Relaxed structures from a DFT study of PhSH adsorbed on W(110), with half a layer of O in threefold hollows (2×1)

They can include metastable forms and reference structures, such as a clean host or a free molecule. Learned potentials proposed many of the starting structures, and made any amorphous part.

A slab (C6H6O8SW64), relaxed in r2SCAN+rVV10 with the first 32 atoms held:
85
Lattice="10.9511 0 0 -3.6504 10.3248 0 0 0 29" pbc="T T F"
W 0.913 1.291 5
W 3.65 1.291 5
W 6.388 1.291 5
W 9.126 1.291 5
W 0 3.872 5
W 2.738 3.872 5
W 5.476 3.872 5
W 8.213 3.872 5
W -0.913 6.453 5
W 1.825 6.453 5
W 4.563 6.453 5
W 7.301 6.453 5
W -1.825 9.034 5
W 0.913 9.034 5
W 3.65 9.034 5
W 6.388 9.034 5
W 0 0 7.235
W 2.738 0 7.235
W 5.476 0 7.235
W 8.213 0 7.235
W -0.913 2.581 7.235
W 1.825 2.581 7.235
W 4.563 2.581 7.235
W 7.301 2.581 7.235
W -1.825 5.162 7.235
W 0.913 5.162 7.235
W 3.65 5.162 7.235
W 6.388 5.162 7.235
W -2.738 7.744 7.235
W 0 7.744 7.235
W 2.738 7.744 7.235
W 5.476 7.744 7.235
W 0.903 1.299 9.495
W 3.632 1.301 9.459
W 6.375 1.302 9.501
W 9.107 1.306 9.46
W -0.009 3.878 9.496
W 2.726 3.884 9.472
W 5.454 3.892 9.51
W 8.193 3.882 9.458
W -0.918 6.462 9.492
W 1.821 6.459 9.469
W 4.558 6.467 9.503
W 7.283 6.466 9.457
W -1.835 9.043 9.497
W 0.896 9.046 9.457
W 3.641 9.047 9.497
W 6.373 9.055 9.453
W 5.375 0.085 11.666
W 10.853 0.085 11.659
W 1.829 2.545 11.707
W 7.307 2.558 11.718
W 4.458 2.657 11.671
W 9.929 2.662 11.663
W 0.894 5.134 11.686
W 6.398 5.136 11.71
W 9.009 5.243 11.655
W 0.012 7.718 11.703
W 5.492 7.717 11.697
W 2.641 7.832 11.655
W 8.119 7.83 11.656
W -0.895 10.295 11.715
W 4.576 10.307 11.711
W 3.52 5.209 11.775
O 4.089 8.662 12.839
O 1.335 0.894 12.859
O 6.806 0.902 12.863
O 0.43 3.477 12.867
O 5.895 3.482 12.872
O -0.492 6.054 12.856
O 5.099 6.12 12.896
O -1.394 8.642 12.864
S 2.963 5.037 14.333
H 1.675 4.655 14.472
H 0.707 6.913 14.603
C 2.816 6.681 15.008
C 1.614 7.388 14.959
C 1.584 8.705 15.407
H 0.651 9.255 15.365
H 4.896 6.706 15.547
C 3.971 7.267 15.519
C 2.74 9.309 15.886
C 3.925 8.585 15.952
H 6.367 0.018 16.206
H 4.826 9.051 16.33

A slab (C6H6O8SW64), relaxed in r2SCAN+rVV10 with the first 32 atoms held:
85
Lattice="10.9511 0 0 -3.6504 10.3248 0 0 0 29" pbc="T T F"
W 0.913 1.291 5
W 3.65 1.291 5
W 6.388 1.291 5
W 9.126 1.291 5
W 0 3.872 5
W 2.738 3.872 5
W 5.476 3.872 5
W 8.213 3.872 5
W -0.913 6.453 5
W 1.825 6.453 5
W 4.563 6.453 5
W 7.301 6.453 5
W -1.825 9.034 5
W 0.913 9.034 5
W 3.65 9.034 5
W 6.388 9.034 5
W 0 0 7.235
W 2.738 0 7.235
W 5.476 0 7.235
W 8.213 0 7.235
W -0.913 2.581 7.235
W 1.825 2.581 7.235
W 4.563 2.581 7.235
W 7.301 2.581 7.235
W -1.825 5.162 7.235
W 0.913 5.162 7.235
W 3.65 5.162 7.235
W 6.388 5.162 7.235
W -2.738 7.744 7.235
W 0 7.744 7.235
W 2.738 7.744 7.235
W 5.476 7.744 7.235
W 0.897 9.057 9.45
W 0.898 1.301 9.502
W 3.63 1.306 9.459
W 6.378 1.299 9.495
W 9.108 1.3 9.46
W -0.019 3.889 9.508
W 2.717 3.881 9.456
W 5.464 3.878 9.493
W 8.2 3.885 9.473
W -0.917 6.468 9.498
W 1.809 6.466 9.454
W 4.557 6.461 9.492
W 7.298 6.459 9.473
W -1.835 9.046 9.5
W 3.641 9.044 9.496
W 6.373 9.044 9.459
W 5.378 0.086 11.658
W 10.851 0.08 11.666
W 7.304 2.543 11.707
W 1.831 2.555 11.719
W 4.453 2.665 11.66
W 9.934 2.658 11.671
W 0.924 5.134 11.701
W 6.365 5.129 11.693
W 3.535 5.244 11.655
W 0.019 7.719 11.686
W 5.486 7.719 11.704
W 2.645 7.831 11.651
W 8.115 7.823 11.671
W -0.9 10.306 11.711
W 4.582 10.295 11.716
W 8.987 5.195 11.784
O -1.382 8.661 12.84
O 1.327 0.899 12.866
O 6.807 0.89 12.858
O 0.424 3.48 12.882
O 5.906 3.475 12.856
O -0.359 6.135 12.875
O 4.98 6.06 12.856
O 4.076 8.643 12.861
S 8.484 4.83 14.285
H 6.378 6.708 14.601
H -1.22 4.504 14.694
C 8.484 6.47 14.998
C 7.285 7.182 14.956
C 7.26 8.501 15.402
H 6.33 9.056 15.358
H -0.383 6.494 15.533
C -1.313 7.048 15.515
C -2.537 9.094 15.895
C -1.358 8.361 15.965
H -2.554 10.127 16.22
H -0.455 8.819 16.35

A slab (C6H6O8SW64), relaxed in r2SCAN+rVV10 with the first 32 atoms held:
85
Lattice="10.9511 0 0 -3.6504 10.3248 0 0 0 29" pbc="T T F"
W 0.913 1.291 5
W 3.65 1.291 5
W 6.388 1.291 5
W 9.126 1.291 5
W 0 3.872 5
W 2.738 3.872 5
W 5.476 3.872 5
W 8.213 3.872 5
W -0.913 6.453 5
W 1.825 6.453 5
W 4.563 6.453 5
W 7.301 6.453 5
W -1.825 9.034 5
W 0.913 9.034 5
W 3.65 9.034 5
W 6.388 9.034 5
W 0 0 7.235
W 2.738 0 7.235
W 5.476 0 7.235
W 8.213 0 7.235
W -0.913 2.581 7.235
W 1.825 2.581 7.235
W 4.563 2.581 7.235
W 7.301 2.581 7.235
W -1.825 5.162 7.235
W 0.913 5.162 7.235
W 3.65 5.162 7.235
W 6.388 5.162 7.235
W -2.738 7.744 7.235
W 0 7.744 7.235
W 2.738 7.744 7.235
W 5.476 7.744 7.235
W 6.37 9.04 9.449
W 0.913 1.292 9.497
W 3.64 1.292 9.485
W 6.388 1.307 9.498
W 9.111 1.302 9.455
W -0.01 3.881 9.495
W 2.72 3.883 9.454
W 5.466 3.884 9.493
W 8.199 3.893 9.454
W -0.92 6.463 9.496
W 1.808 6.467 9.462
W 4.55 6.463 9.5
W 7.279 6.461 9.452
W -1.839 9.038 9.491
W 0.89 9.053 9.483
W 3.629 9.053 9.511
W 4.468 2.695 11.647
W 8.11 7.827 11.641
W 5.4 0.061 11.747
W 10.854 0.08 11.653
W 1.83 2.566 11.703
W 7.321 2.55 11.697
W 9.946 2.67 11.652
W 0.931 5.138 11.712
W 6.402 5.138 11.709
W 3.555 5.246 11.668
W 9.029 5.244 11.659
W 0 7.707 11.717
W 5.489 7.714 11.711
W 2.646 7.825 11.679
W 4.595 10.297 11.706
W -0.902 10.323 11.793
O 1.266 0.927 12.873
O 6.943 0.931 12.896
O 0.43 3.493 12.863
O 5.937 3.494 12.853
O -0.487 6.055 12.86
O 4.985 6.062 12.865
O -1.439 8.568 12.883
O 4.088 8.638 12.873
S 4.159 0.219 13.845
H 2.234 2.239 14.613
H 0.443 9.533 14.76
C 4.292 1.656 14.89
C 3.2 2.516 15.015
H 6.373 1.294 15.298
C 5.533 1.963 15.441
C 3.375 3.725 15.68
H 2.539 4.409 15.767
C 5.683 3.167 16.114
C 4.614 4.052 16.217
H 6.647 3.426 16.532
H 4.75 5.004 16.715

A slab (C6H6O8SW64), relaxed in r2SCAN+rVV10 with the first 32 atoms held:
85
Lattice="10.9511 0 0 -3.6504 10.3248 0 0 0 29" pbc="T T F"
W 0.913 1.291 5
W 3.65 1.291 5
W 6.388 1.291 5
W 9.126 1.291 5
W 0 3.872 5
W 2.738 3.872 5
W 5.476 3.872 5
W 8.213 3.872 5
W -0.913 6.453 5
W 1.825 6.453 5
W 4.563 6.453 5
W 7.301 6.453 5
W -1.825 9.034 5
W 0.913 9.034 5
W 3.65 9.034 5
W 6.388 9.034 5
W 0 0 7.235
W 2.738 0 7.235
W 5.476 0 7.235
W 8.213 0 7.235
W -0.913 2.581 7.235
W 1.825 2.581 7.235
W 4.563 2.581 7.235
W 7.301 2.581 7.235
W -1.825 5.162 7.235
W 0.913 5.162 7.235
W 3.65 5.162 7.235
W 6.388 5.162 7.235
W -2.738 7.744 7.235
W 0 7.744 7.235
W 2.738 7.744 7.235
W 5.476 7.744 7.235
W 0.9 1.301 9.5
W 3.631 1.303 9.461
W 6.378 1.298 9.495
W 9.109 1.301 9.46
W -0.024 3.891 9.513
W 2.719 3.881 9.457
W 5.467 3.878 9.493
W 8.202 3.886 9.47
W -0.917 6.467 9.502
W 1.808 6.467 9.457
W 4.556 6.463 9.493
W 7.295 6.461 9.467
W -1.833 9.048 9.496
W 3.641 9.043 9.498
W 6.37 9.045 9.456
W 0.897 9.055 9.456
W 8.121 7.84 11.648
W 5.375 0.082 11.661
W 10.851 0.083 11.668
W 7.3 2.548 11.696
W 1.838 2.551 11.712
W 4.453 2.659 11.663
W 9.931 2.658 11.677
W 0.927 5.138 11.705
W 6.366 5.131 11.679
W 3.539 5.247 11.655
W 0.015 7.717 11.703
W 5.493 7.717 11.713
W 2.648 7.828 11.658
W -0.9 10.3 11.718
W 4.58 10.296 11.71
W 8.997 5.226 11.771
O 1.327 0.902 12.866
O 6.817 0.896 12.859
O 0.436 3.483 12.853
O 5.907 3.476 12.866
O -0.369 6.108 12.898
O 4.993 6.057 12.861
O -1.395 8.648 12.859
O 4.078 8.646 12.861
S 8.319 5.368 14.313
H 7.085 4.834 14.439
H 7.699 2.516 14.635
C 8.702 2.708 14.998
C 9.208 4.008 15.05
H 9.106 0.645 15.396
C 9.496 1.656 15.44
C -0.476 4.266 15.557
H -0.094 5.279 15.575
C -0.174 1.901 15.924
C 0.305 3.202 15.994
H 0.452 1.076 16.24
H 1.302 3.395 16.371

A slab (C6H6O8SW64), relaxed in rev-vdW-DF2 with the first 32 atoms held:
85
Lattice="10.9873 0 0 -3.6624 10.3589 0 0 0 29.0957" pbc="T T F"
W 0.916 1.295 5.017
W 3.662 1.295 5.017
W 6.409 1.295 5.017
W 9.156 1.295 5.017
W 0 3.885 5.017
W 2.747 3.885 5.017
W 5.494 3.885 5.017
W 8.24 3.885 5.017
W -0.916 6.474 5.017
W 1.831 6.474 5.017
W 4.578 6.474 5.017
W 7.325 6.474 5.017
W -1.831 9.064 5.017
W 0.916 9.064 5.017
W 3.662 9.064 5.017
W 6.409 9.064 5.017
W 0 0 7.259
W 2.747 0 7.259
W 5.494 0 7.259
W 8.24 0 7.259
W -0.916 2.59 7.259
W 1.831 2.59 7.259
W 4.578 2.59 7.259
W 7.325 2.59 7.259
W -1.831 5.179 7.259
W 0.916 5.179 7.259
W 3.662 5.179 7.259
W 6.409 5.179 7.259
W -2.747 7.77 7.259
W 0 7.77 7.259
W 2.747 7.77 7.259
W 5.494 7.77 7.259
W 0.905 1.304 9.524
W 3.643 1.306 9.488
W 6.395 1.305 9.53
W 9.136 1.312 9.489
W -0.01 3.891 9.524
W 2.734 3.899 9.499
W 5.472 3.904 9.538
W 8.219 3.895 9.486
W -0.922 6.483 9.522
W 1.827 6.482 9.497
W 4.572 6.487 9.53
W 7.306 6.489 9.486
W -1.842 9.074 9.526
W 0.898 9.077 9.486
W 3.652 9.077 9.527
W 6.393 9.087 9.481
W 5.388 0.09 11.704
W 10.883 0.092 11.697
W 1.829 2.559 11.739
W 7.327 2.569 11.75
W 4.468 2.67 11.706
W 9.958 2.678 11.701
W 0.889 5.153 11.717
W 6.413 5.156 11.74
W 9.034 5.267 11.694
W 0.007 7.747 11.735
W 5.504 7.747 11.727
W 2.646 7.859 11.695
W 8.141 7.864 11.692
W -0.904 10.333 11.747
W 4.586 10.344 11.744
W 3.523 5.228 11.811
O 1.342 0.902 12.905
O 6.831 0.908 12.908
O 0.433 3.495 12.914
O 5.919 3.496 12.916
O -0.493 6.08 12.901
O 5.119 6.148 12.935
O -1.397 8.675 12.907
O 4.101 8.691 12.886
S 3.04 4.986 14.385
H 1.747 4.583 14.52
H 0.735 6.819 14.708
C 2.864 6.626 15.088
C 1.641 7.308 15.069
C 1.587 8.621 15.543
H 0.634 9.154 15.525
H 4.963 6.69 15.596
C 4.017 7.232 15.591
C 3.948 8.547 16.049
C 2.74 9.245 16.018
H 4.851 9.032 16.422
H 2.699 10.28 16.359

A slab (C6H6O8SW64), relaxed in vdW-DF2 with the first 32 atoms held:
85
Lattice="11.2424 0 0 -3.7475 10.5994 0 0 0 29.7714" pbc="T T F"
W 0.937 1.325 5.133
W 3.747 1.325 5.133
W 6.558 1.325 5.133
W 9.369 1.325 5.133
W 0 3.975 5.133
W 2.811 3.975 5.133
W 5.622 3.975 5.133
W 8.431 3.975 5.133
W -0.937 6.625 5.133
W 1.873 6.625 5.133
W 4.684 6.625 5.133
W 7.495 6.625 5.133
W -1.874 9.274 5.133
W 0.937 9.274 5.133
W 3.747 9.274 5.133
W 6.558 9.274 5.133
W 0 0 7.428
W 2.811 0 7.428
W 5.622 0 7.428
W 8.431 0 7.428
W -0.937 2.65 7.428
W 1.873 2.65 7.428
W 4.684 2.65 7.428
W 7.495 2.65 7.428
W -1.874 5.299 7.428
W 0.937 5.299 7.428
W 3.747 5.299 7.428
W 6.558 5.299 7.428
W -2.811 7.95 7.428
W 0 7.95 7.428
W 2.811 7.95 7.428
W 5.622 7.95 7.428
W 0.928 1.335 9.749
W 3.728 1.336 9.71
W 9.348 1.342 9.712
W -0.009 3.982 9.749
W 2.798 3.991 9.722
W 8.409 3.986 9.709
W -0.943 6.634 9.747
W 1.868 6.632 9.717
W 7.476 6.64 9.708
W 0.918 9.288 9.707
W 3.74 9.288 9.75
W 6.541 9.298 9.702
W 6.546 1.335 9.756
W 5.603 3.994 9.762
W 4.678 6.635 9.761
W -1.883 9.284 9.752
W 5.504 0.089 11.979
W 11.125 0.092 11.971
W 1.888 2.608 12.016
W 7.514 2.619 12.028
W 4.56 2.731 11.977
W 10.179 2.739 11.976
W 0.929 5.261 11.993
W 6.579 5.268 12.019
W 9.234 5.388 11.968
W 0.027 7.918 12.015
W 5.653 7.921 12.008
W 2.698 8.043 11.958
W 8.322 8.046 11.966
W -0.907 10.564 12.026
W 4.71 10.574 12.023
W 3.591 5.348 12.084
O 1.375 0.911 13.184
O 6.99 0.917 13.189
O 0.448 3.566 13.192
O 6.058 3.567 13.193
O -0.499 6.21 13.178
O 5.227 6.283 13.208
O -1.428 8.864 13.187
O 4.193 8.877 13.166
S 3.156 5.064 14.884
H 1.906 4.56 15.007
H 0.661 6.635 15.304
C 2.811 6.707 15.572
C 1.508 7.226 15.626
H 4.909 7.071 15.933
C 3.906 7.475 15.988
C 1.31 8.533 16.088
H 0.305 8.935 16.118
C 3.694 8.782 16.439
C 2.401 9.315 16.484
H 4.541 9.384 16.74
H 2.246 10.332 16.819
